Relaxed surfaces of ZnCdAsP (P212121)

Miller indices refer to the conventional cell with roughly a = 5.7 Å, b = 7.5 Å, c = 7.7 Å. A slab's termination, or an adsorbate's site, needn't be the most stable one. Unless it was free, the lattice is the bulk crystal's, which may come from another functional.

A (001) slab (8 As, 8 Cd, 8 P and 8 Zn atoms), relaxed in r2SCAN:
32
Lattice="5.6818 0 0 0 7.4821 0 0 0 28.205" pbc="T T F"
P 3.617 0.277 7.502
As 4.952 4.284 7.462
Cd 2.859 2.607 7.713
Zn 5.603 6.503 7.948
P 0.768 3.345 8.977
As 2.133 6.925 9.107
Zn 3.222 4.73 9.376
Cd 5.277 1.195 9.486
Cd 0.261 4.837 11.022
Zn 2.566 0.839 11.177
As 3.543 3.166 11.397
P 4.832 7.082 11.505
P 2.01 4.119 12.863
As 0.675 0.593 12.955
Zn 5.469 2.939 13.146
Cd 3.001 6.411 13.294
Cd 2.68 2.67 14.911
Zn 0.213 6.68 15.059
As 5.007 4.334 15.25
P 3.672 0.378 15.342
P 0.85 3.341 16.7
As 2.138 6.907 16.808
Zn 3.115 4.58 17.028
Cd 5.421 1.096 17.183
Cd 0.404 4.936 18.719
Zn 2.46 0.989 18.829
As 3.549 3.184 19.098
P 4.913 7.086 19.228
Zn 0.078 2.762 20.257
Cd 2.823 6.348 20.492
As 0.73 0.543 20.743
P 2.064 4.018 20.703

A (100) slab (8 As, 8 Cd, 8 P and 8 Zn atoms), relaxed in r2SCAN:
32
Lattice="7.4821 0 0 0 7.6883 0 0 0 24.5717" pbc="T T F"
P 4.097 0.683 6.948
As 6.86 4.74 7.1
Cd 2.569 2.411 7.91
Zn 0.873 6.328 8.137
Cd 6.187 1.227 8.239
Zn 4.852 5.009 8.449
As 3.217 6.955 8.616
P 0.323 3.263 8.673
P 7.083 7.101 10.036
As 4.317 3.103 10.148
Zn 2.946 0.955 10.654
Cd 1.041 4.939 10.721
Zn 6.666 2.865 10.989
Cd 4.815 6.563 11.051
As 0.6 0.836 11.576
P 3.35 4.531 11.71
P 4.133 0.687 12.862
As 6.882 4.68 12.995
Cd 2.667 2.719 13.521
Zn 0.816 6.71 13.582
Cd 6.441 1.095 13.85
Zn 4.536 4.799 13.918
As 3.165 6.947 14.424
P 0.399 3.257 14.536
P 7.159 7.107 15.899
As 4.265 3.11 15.956
Zn 2.63 1.165 16.123
Cd 1.295 5.072 16.332
Zn 6.609 2.484 16.434
Cd 4.913 6.255 16.662
As 0.622 0.896 17.472
P 3.385 4.527 17.624

A (111) slab (12 As, 12 Cd, 12 P and 12 Zn atoms), relaxed in r2SCAN with the first 19 atoms held:
48
Lattice="9.3949 0 0 3.4362 8.921 0 0 0 25.9187" pbc="T T F"
Zn 8.422 4.349 10.929
Cd 9.701 1.796 11.09
Cd 3.278 4.437 11.123
P 2.724 1.919 11.836
Zn 11.173 8.154 12.043
Cd 6.922 8.366 12.026
As 9.83 5.909 12.378
As 4.183 7.641 12.561
As 6.328 1.256 12.703
P 8.028 2.826 12.904
P 4.039 5.472 13.378
Cd 6.457 4.76 13.633
P 8.13 6.846 13.653
As 2.58 2.257 14.129
Zn 11.156 4.675 14.12
Zn 5.002 8.806 14.678
Zn 4.985 2.054 14.829
Cd 9.236 2.142 15.022
Cd 9.701 8.422 14.989
P 6.019 4.222 7.741
Cd 3.904 5.61 7.719
Cd 7.945 5.742 8.035
Cd 6.782 1.843 8.349
As 4.053 8.265 8.361
Zn 1.822 1.481 8.512
As 4.224 1.068 8.567
As 9.731 3.484 8.75
P 11.306 5.128 9.114
P 7.563 7.864 9.473
P 8.235 0.196 9.617
Cd 9.992 7.169 9.775
As 5.98 4.546 10.137
Zn 5.257 7.068 10.167
Zn 4.925 2.111 10.762
P 12.136 8.509 15.794
Zn 7.662 5.755 15.904
Cd 3.344 5.919 15.893
As 6.281 3.692 16.408
As 10.02 5.356 16.437
As 6.408 7.79 16.444
P 4.649 0.363 17.002
P 10.075 3.21 17.343
Cd 3.165 2.566 17.506
Zn 7.995 2.271 17.66
Zn 9.881 7.662 17.696
P 4.612 4.697 17.77
Zn 4.646 7.218 17.994
As 11.996 8.762 18.152

A (210) slab (16 As, 16 Cd, 16 P and 16 Zn atoms), relaxed in r2SCAN with the first 28 atoms held:
64
Lattice="7.6883 0 0 0 16.0065 0 0 0 24.8125" pbc="T T F"
P 0.662 5.871 10.433
Cd 2.698 7.477 10.539
As 0.793 1.704 10.607
As 3.051 13.723 10.645
Zn 0.973 15.204 10.604
P 3.183 9.96 10.666
As 4.637 3.338 11.549
As 6.895 7.325 11.512
P 7.027 11.088 11.491
Zn 4.817 5.845 11.552
Cd 6.542 13.571 11.617
P 4.506 15.178 11.723
Cd 1.146 4.097 12.176
Zn 2.872 11.85 12.311
Zn 6.716 2.204 12.502
Cd 4.99 9.957 12.637
P 0.662 14.882 13.089
Cd 2.698 0.482 13.195
P 3.183 2.966 13.322
As 3.051 6.729 13.301
Zn 0.973 8.209 13.26
As 0.793 10.716 13.263
P 7.027 4.093 14.147
As 6.895 0.33 14.168
As 4.637 12.349 14.205
Zn 4.817 14.856 14.208
Cd 6.542 6.576 14.273
P 4.506 8.183 14.379
As 2.883 5.053 7.419
P 3.825 0.888 7.632
As 0.34 8.803 7.673
P 0.722 13.095 7.675
Zn 2.345 2.719 7.894
Cd 5.593 7.91 7.883
Cd 2.518 14.813 7.9
Zn 6.09 0.585 8.128
Zn 1.236 6.658 8.171
P 0.029 2.245 8.465
P 4.437 5.916 8.896
As 4.627 10.336 8.903
As 6.837 14.289 8.856
Cd 6.543 4.417 9.01
Cd 1.23 11.048 9.145
Zn 4.925 12.731 9.227
Zn 6.873 9.305 9.92
Cd 3.796 1.248 10.172
Cd 7.64 12.806 14.641
Zn 3.029 4.748 14.892
Zn 1.081 1.323 15.585
Cd 5.075 3.006 15.667
Cd 2.699 9.636 15.803
As 0.783 3.718 15.909
P 0.593 8.138 15.917
As 2.993 15.771 15.957
P 3.873 11.808 16.348
Zn 5.08 7.396 16.641
Zn 2.246 13.469 16.685
Cd 1.748 6.144 16.93
Zn 6.189 11.335 16.918
Cd 6.363 15.248 16.912
P 4.566 0.959 17.137
As 4.185 5.251 17.14
P 7.669 13.166 17.18
As 6.727 9.001 17.393
